Relaxed surfaces of CdSnSbAs (Cc)

Miller indices refer to the conventional cell with roughly a = 9.1 Å, b = 9.1 Å, c = 7.7 Å, beta = 125.6°. A slab's termination, or an adsorbate's site, needn't be the most stable one. Unless it was free, the lattice is the bulk crystal's, which may come from another functional.

A (010) slab with CH3 added as an adsorbate (As4CCd4H3Sb4Sn4), relaxed in RPBE with the first 8 atoms held:
20
Lattice="7.8139 0 0 -2.4909 7.5232 0 0 0 21.4664" pbc="T T F"
As 6.525 1.031 5.622
Sb 1.543 4.806 5.849
Sn 4.325 0.061 6.546
Cd -1.029 3.532 6.569
Cd 7.606 0.072 7.948
Sn 2.679 4.015 8.376
As 5.26 4.876 8.365
Sb 2.498 1.105 8.456
Sb 6.613 1.09 10.584
Sn -1.241 4.015 10.612
As 1.354 4.88 10.587
Cd 3.915 0.06 10.8
Cd 3.019 3.781 12.425
As 2.521 1.166 12.863
Sn -0.014 0.237 13.062
Sb 5.553 4.851 13.184
H 4.461 0.81 14.516
C 3.389 0.586 14.58
H 0.754 7.033 14.726
H 2.952 1.137 15.421
